Relaxed structures from a DFT study of an O vacancy in a stack of monoclinic HfO2(010) between Mo(110) electrodes

They can include metastable forms and reference structures, such as a clean host or a free molecule. Learned potentials proposed many of the starting structures, and made any amorphous part.

A periodic cell (Hf56Mo75O111, net moment 1 μB), relaxed in HSE06:
242
Lattice="10.59 0 0 -1.6816 10.0883 0 0.6864 0.2743 29.7696" pbc="T T T"
Mo 3.617 1.638 0.023
Mo 6.416 2.246 0.015
Mo 9.092 2.88 0.072
Mo 1.186 3.576 0.069
Mo 6.755 7.646 0.056
Mo 1.632 8.906 0.119
Mo 8.957 0.217 0.202
Mo 6.622 5.013 0.17
Mo 1.315 6.349 0.168
Mo 4.893 0.596 2.156
Mo 7.535 1.243 2.18
Mo 2.398 2.593 2.209
Mo 5.103 3.281 2.172
Mo 7.855 3.973 2.174
Mo -0.096 4.605 2.219
Mo 2.671 5.301 2.17
Mo 5.346 5.948 2.197
Mo 8.092 6.688 2.226
Mo 0.187 7.264 2.225
Mo 2.963 7.989 2.174
Mo 5.643 8.659 2.189
Mo 8.374 9.351 2.221
Mo 0.479 9.996 2.194
Mo 10.321 1.926 2.258
Mo 8.787 0.246 4.423
Mo 0.916 0.931 4.39
Mo 3.625 1.599 4.371
Mo 6.349 2.288 4.361
Mo 9.024 2.945 4.412
Mo 1.181 3.623 4.389
Mo 3.876 4.292 4.372
Mo 6.592 4.974 4.414
Mo 9.297 5.615 4.419
Mo 1.426 6.289 4.4
Mo 4.154 6.976 4.396
Mo 6.86 7.646 4.379
Mo 1.7 8.992 4.36
Mo 4.396 9.663 4.407
Mo -1.027 8.33 4.451
Mo 4.876 0.583 6.539
Mo 7.557 1.251 6.583
Mo 10.267 1.927 6.606
Mo 2.438 2.641 6.567
Mo 5.108 3.271 6.589
Mo 7.83 3.951 6.624
Mo -0.062 4.642 6.607
Mo 2.652 5.304 6.572
Mo 5.396 5.982 6.607
Mo 0.212 7.33 6.571
Mo 2.887 7.955 6.565
Mo 5.597 8.656 6.633
Mo 8.299 9.312 6.617
Mo 0.46 10.03 6.593
Mo 8.065 6.633 6.713
Mo 1.628 9.072 8.544
Mo 0.916 0.959 8.623
Mo 6.26 2.243 8.637
Mo 8.677 0.263 8.721
Mo 9.07 2.891 8.714
Mo 1.311 3.53 8.702
Mo 9.484 5.594 8.703
Mo 3.995 7.033 8.688
Mo 3.891 4.35 8.761
Mo 4.421 9.657 8.755
Mo 3.712 1.638 8.894
Mo 6.354 4.976 8.902
Mo 1.376 6.19 8.873
Mo 6.969 7.615 8.902
Mo -1.083 8.409 8.91
O 6.836 3.451 10.335
O 9.43 4.178 10.35
O 3.712 8.478 10.419
O 0.684 8.995 10.396
O 8.977 1.366 10.601
O 6.771 6.167 10.599
O 3.611 1.408 10.869
O 1.469 6.369 10.91
Hf -0.016 2.555 11.29
Hf 5.2 7.417 11.299
Hf 5.277 2.518 11.39
Hf -0.245 7.381 11.411
Hf 7.801 9.62 11.385
Hf 2.704 4.901 11.559
Hf 7.947 4.73 11.702
Hf 2.238 9.653 11.659
O 0.327 0.761 12.236
O 5.666 0.747 12.279
O 4.454 5.855 12.301
O 9.684 5.769 12.437
O 1.344 3.53 12.565
O 6.195 8.731 12.597
O 9.26 3.306 12.845
O 4.008 3.459 12.793
O 0.841 8.45 12.845
O 8.82 8.385 12.804
O 6.631 3.497 12.854
O 3.455 8.426 12.996
O 7.131 5.948 13.189
O 2.975 0.754 13.296
O 2.002 5.808 13.368
Hf -0.466 9.846 13.847
Hf 0.219 4.844 13.881
Hf 5.408 4.897 13.873
Hf 4.739 9.838 13.897
Hf 2.823 2.521 14.276
Hf 7.369 7.643 14.285
Hf 8.047 2.644 14.371
Hf 2.075 7.587 14.354
O 1.055 1.535 14.868
O 6.351 1.521 14.935
O 5.491 6.667 14.904
O 0.223 6.581 14.963
O 4.225 3.96 15.344
O 8.764 9.013 15.324
O 1.582 3.922 15.419
O 9.522 3.979 15.357
O 3.471 9.03 15.44
O 6.133 9.021 15.371
O 6.853 3.993 15.468
O 0.809 8.989 15.463
O 9.019 1.531 15.774
O 8.172 6.59 15.809
O 3.702 1.56 15.853
O 2.892 6.581 15.914
Hf 0.179 2.575 16.44
Hf 5.455 2.581 16.483
Hf -0.64 7.628 16.472
Hf 4.652 7.611 16.505
Hf 2.884 4.811 16.915
Hf 8.183 4.853 16.924
Hf 2.071 9.88 16.924
Hf 7.37 9.888 16.888
O 10.799 0.832 17.517
O 4.665 5.848 17.546
O 5.489 0.849 17.572
O 9.931 5.882 17.561
O 1.46 3.448 17.939
O 5.931 8.509 17.932
O 4.113 3.446 18.043
O 9.408 3.444 18.003
O 6.759 3.452 17.961
O 0.635 8.493 17.964
O 8.569 8.501 18.011
O 3.286 8.499 18.067
O 2.848 0.828 18.443
O 8.139 0.832 18.405
O 2.011 5.864 18.446
O 7.286 5.885 18.428
Hf 0.248 4.84 19.068
Hf 5.54 4.838 19.088
Hf -0.592 9.887 19.064
Hf 4.702 9.884 19.08
Hf 2.822 2.575 19.518
Hf 8.127 2.579 19.492
Hf 1.982 7.617 19.52
Hf 7.277 7.628 19.502
O 1.069 1.546 20.13
O 0.227 6.588 20.146
O 5.514 6.595 20.149
O 6.377 1.537 20.163
O 9.544 3.968 20.518
O 8.7 9.004 20.516
O 1.609 3.968 20.634
O 4.255 3.966 20.569
O 6.903 3.966 20.624
O 0.755 9.008 20.636
O 3.409 9.011 20.567
O 6.052 9.002 20.634
O 9.025 1.538 20.998
O 3.713 1.553 21.048
O 8.16 6.582 21.018
O 2.865 6.585 21.058
Hf 0.182 2.594 21.66
Hf 5.484 2.581 21.674
Hf -0.684 7.629 21.663
Hf 4.616 7.612 21.693
Hf 2.905 4.845 22.135
Hf 8.181 4.838 22.102
Hf 2.039 9.879 22.109
Hf 7.329 9.888 22.082
O 10.785 0.821 22.697
O 9.946 5.863 22.713
O 5.479 0.841 22.756
O 4.669 5.859 22.757
O 6.784 3.444 23.137
O 9.418 3.427 23.142
O 1.5 3.478 23.146
O 0.579 8.514 23.157
O 3.224 8.498 23.242
O 5.861 8.495 23.183
O 8.514 8.481 23.171
O 4.143 3.46 23.278
O 8.126 0.791 23.614
O 2.898 0.792 23.682
O 2.039 5.893 23.689
O 7.306 5.877 23.665
Hf 0.244 4.875 24.246
Hf 5.569 4.823 24.309
Hf -0.675 9.896 24.256
Hf 4.626 9.895 24.283
Hf 8.199 2.548 24.668
Hf 2.875 2.557 24.703
Hf 1.885 7.66 24.729
Hf 7.218 7.657 24.699
O 1.11 1.592 25.193
O 0.135 6.637 25.281
O 6.463 1.495 25.393
O 5.452 6.58 25.374
O 9.56 3.984 25.584
O 8.569 9.044 25.648
O 6.963 3.888 25.778
O 3.284 9.029 25.776
O 1.651 3.918 25.918
O 4.337 4.025 25.865
O 0.601 8.986 25.892
O 5.911 8.974 25.91
O 9.257 1.481 26.125
O 3.915 1.651 26.251
O 2.735 6.632 26.331
O 8.032 6.674 26.3
Hf 4.479 7.636 26.82
Hf 0.362 2.553 26.917
Hf 9.753 7.684 26.881
Hf 5.71 2.583 27.003
Hf 2.978 4.847 27.235
Hf 8.318 4.826 27.173
Hf 6.961 10.081 27.271
Hf 1.556 10.16 27.279
O 1.5 1.012 27.639
O 10.041 5.838 27.671
O 9.373 3.27 27.943
O 7.169 1.312 27.969
O 4.531 5.981 28.101
O 6.702 4.084 28.278
O 8.474 9.098 28.36
O 4.925 0.321 28.467
Mo 10.005 6.046 29.648
Mo 4.977 9.994 29.599
Mo 1.678 1.299 29.663
Mo 4.483 4.526 29.748
Mo -0.359 8.568 29.722
Mo 4.943 7.308 29.753

A periodic cell (Hf56Mo75O112), relaxed in HSE06:
243
Lattice="10.59 0 0 -1.6816 10.0883 0 0.6864 0.2743 29.7696" pbc="T T T"
Mo 3.646 1.625 0.019
Mo 6.473 2.229 0.004
Mo 6.801 7.638 0.047
Mo 9.126 2.882 0.065
Mo 1.22 3.577 0.07
Mo 1.676 8.903 0.104
Mo 8.997 0.212 0.191
Mo 6.668 5.01 0.173
Mo 1.366 6.336 0.155
Mo 4.945 0.587 2.146
Mo 7.587 1.236 2.171
Mo -0.219 1.917 2.248
Mo 2.45 2.592 2.2
Mo 5.15 3.267 2.159
Mo 7.905 3.961 2.17
Mo -0.046 4.595 2.208
Mo 2.72 5.295 2.157
Mo 5.39 5.939 2.183
Mo 8.144 6.682 2.215
Mo 0.24 7.255 2.208
Mo 3.016 7.983 2.158
Mo 5.693 8.651 2.18
Mo 8.423 9.344 2.208
Mo 0.53 9.989 2.181
Mo 1.755 8.984 4.347
Mo 8.844 0.238 4.416
Mo 0.974 0.921 4.376
Mo 3.687 1.591 4.364
Mo 6.408 2.275 4.363
Mo 9.083 2.932 4.403
Mo 1.238 3.61 4.381
Mo 3.938 4.283 4.363
Mo 6.645 4.962 4.398
Mo 9.356 5.603 4.407
Mo 1.487 6.277 4.378
Mo 4.206 6.967 4.381
Mo 6.92 7.638 4.367
Mo -0.965 8.322 4.43
Mo 4.454 9.655 4.398
Mo 4.946 0.566 6.54
Mo 2.948 7.946 6.539
Mo 7.621 1.247 6.583
Mo 10.337 1.907 6.61
Mo 2.51 2.627 6.553
Mo 5.173 3.258 6.58
Mo 7.886 3.941 6.618
Mo 0.002 4.63 6.588
Mo 2.71 5.288 6.56
Mo 5.454 5.977 6.596
Mo 0.268 7.316 6.551
Mo 5.667 8.644 6.627
Mo 8.377 9.313 6.61
Mo 0.538 10.023 6.577
Mo 8.118 6.62 6.669
Mo 1.058 0.946 8.62
Mo 4.024 7.027 8.65
Mo 1.685 9.044 8.55
Mo 6.32 2.239 8.655
Mo 9.156 2.867 8.697
Mo 1.374 3.532 8.703
Mo 9.532 5.599 8.704
Mo 8.744 0.197 8.762
Mo 3.935 4.364 8.759
Mo -0.963 8.332 8.766
Mo 4.508 9.661 8.772
Mo 3.779 1.648 8.852
Mo 6.432 4.989 8.853
Mo 1.407 6.19 8.881
Mo 7.061 7.627 8.866
O 6.807 3.474 10.35
O 9.403 4.223 10.327
O 0.526 9.112 10.341
O 3.714 8.477 10.378
O 9.045 1.481 10.488
O 6.844 6.203 10.568
O 3.571 1.444 10.827
O 1.451 6.458 10.917
Hf 5.201 7.329 11.212
Hf 0.023 2.653 11.257
Hf 5.227 2.548 11.386
Hf -0.3 7.415 11.356
Hf 2.667 4.956 11.582
Hf 7.931 4.721 11.725
Hf 2.146 9.702 11.671
Hf 7.444 9.928 11.76
O 5.547 0.762 12.269
O 0.25 0.862 12.259
O 4.423 5.878 12.321
O 9.648 5.851 12.427
O 1.337 3.572 12.581
O 6.023 8.543 12.656
O 9.268 3.403 12.836
O 3.975 3.482 12.801
O 0.723 8.472 12.822
O 8.653 8.507 12.77
O 6.605 3.479 12.851
O 3.299 8.506 13.012
O 8.131 0.845 13.218
O 7.106 5.919 13.2
O 2.885 0.783 13.26
O 1.944 5.845 13.364
Hf -0.548 9.87 13.838
Hf 0.162 4.869 13.885
Hf 5.393 4.873 13.897
Hf 4.686 9.847 13.868
Hf 2.772 2.541 14.283
Hf 8.039 2.575 14.329
Hf 7.293 7.626 14.297
Hf 2.002 7.619 14.362
O 6.296 1.52 14.942
O 1.005 1.55 14.877
O 5.457 6.633 14.934
O 0.157 6.597 14.962
O 9.48 3.968 15.349
O 8.701 9.009 15.319
O 1.536 3.941 15.415
O 4.18 3.959 15.353
O 6.067 9.004 15.394
O 6.816 3.978 15.455
O 0.743 9.014 15.455
O 3.419 9.031 15.452
O 8.964 1.547 15.833
O 3.655 1.559 15.844
O 8.124 6.583 15.817
O 2.841 6.589 15.903
Hf 0.133 2.581 16.453
Hf 5.42 2.577 16.479
Hf -0.698 7.634 16.477
Hf 4.604 7.62 16.503
Hf 2.842 4.822 16.914
Hf 8.137 4.837 16.909
Hf 2.027 9.883 16.92
Hf 7.319 9.886 16.893
O 10.762 0.826 17.519
O 5.446 0.85 17.577
O 4.612 5.856 17.557
O 9.89 5.88 17.555
O 1.42 3.452 17.941
O 5.885 8.506 17.945
O 4.071 3.45 18.045
O 6.718 3.449 17.959
O 9.368 3.447 18.011
O 0.594 8.495 17.96
O 8.525 8.499 18.015
O 3.241 8.502 18.075
O 2.81 0.831 18.446
O 8.101 0.825 18.423
O 1.967 5.869 18.448
O 7.245 5.88 18.425
Hf 0.205 4.846 19.065
Hf 5.5 4.839 19.081
Hf -0.629 9.889 19.062
Hf 4.661 9.885 19.083
Hf 2.787 2.577 19.517
Hf 8.089 2.578 19.495
Hf 1.945 7.618 19.521
Hf 7.238 7.621 19.501
O 1.034 1.548 20.13
O 0.187 6.591 20.146
O 6.34 1.539 20.167
O 5.48 6.591 20.155
O 9.509 3.969 20.523
O 8.666 9.004 20.519
O 1.575 3.97 20.636
O 4.222 3.968 20.572
O 6.869 3.966 20.628
O 0.722 9.01 20.638
O 3.376 9.011 20.575
O 6.017 8.999 20.641
O 8.992 1.541 21.003
O 8.127 6.583 21.023
O 3.679 1.555 21.052
O 2.833 6.587 21.06
Hf 0.153 2.596 21.659
Hf 5.453 2.585 21.675
Hf -0.716 7.632 21.662
Hf 4.587 7.612 21.694
Hf 2.876 4.844 22.131
Hf 8.153 4.837 22.099
Hf 2.012 9.879 22.106
Hf 7.302 9.887 22.08
O 10.76 0.821 22.698
O 9.919 5.864 22.713
O 5.452 0.843 22.759
O 4.642 5.86 22.762
O 6.759 3.446 23.144
O 9.393 3.429 23.145
O 1.474 3.478 23.149
O 0.554 8.514 23.157
O 3.2 8.5 23.249
O 5.837 8.494 23.187
O 8.489 8.483 23.178
O 4.118 3.461 23.278
O 8.102 0.792 23.616
O 2.874 0.79 23.685
O 2.014 5.893 23.69
O 7.284 5.877 23.67
Hf 0.219 4.877 24.242
Hf 5.547 4.827 24.307
Hf -0.697 9.899 24.253
Hf 4.604 9.9 24.279
Hf 2.857 2.556 24.702
Hf 8.181 2.55 24.669
Hf 1.863 7.659 24.726
Hf 7.195 7.655 24.699
O 1.092 1.593 25.192
O 0.115 6.64 25.276
O 6.445 1.496 25.392
O 5.432 6.585 25.377
O 9.545 3.987 25.586
O 8.542 9.05 25.657
O 6.95 3.884 25.795
O 3.256 9.039 25.786
O 1.641 3.916 25.927
O 4.328 4.025 25.862
O 0.58 8.986 25.891
O 5.89 8.978 25.911
O 9.25 1.483 26.118
O 3.907 1.656 26.247
O 2.725 6.633 26.328
O 8.019 6.673 26.301
Hf 4.463 7.647 26.822
Hf 0.352 2.549 26.914
Hf 9.742 7.683 26.879
Hf 5.705 2.573 27.006
Hf 2.979 4.848 27.226
Hf 8.306 4.828 27.178
Hf 1.573 10.149 27.263
Hf 6.98 10.067 27.255
O 1.524 1.025 27.634
O 10.04 5.83 27.658
O 9.363 3.268 27.943
O 7.194 1.315 27.959
O 4.533 5.989 28.096
O 6.675 4.092 28.307
O 4.952 0.327 28.443
O 8.507 9.096 28.35
Mo 10.049 6.041 29.631
Mo 5.013 9.992 29.586
Mo 1.711 1.294 29.654
Mo 4.554 4.498 29.703
Mo 4.986 7.3 29.749
Mo -0.312 8.565 29.711
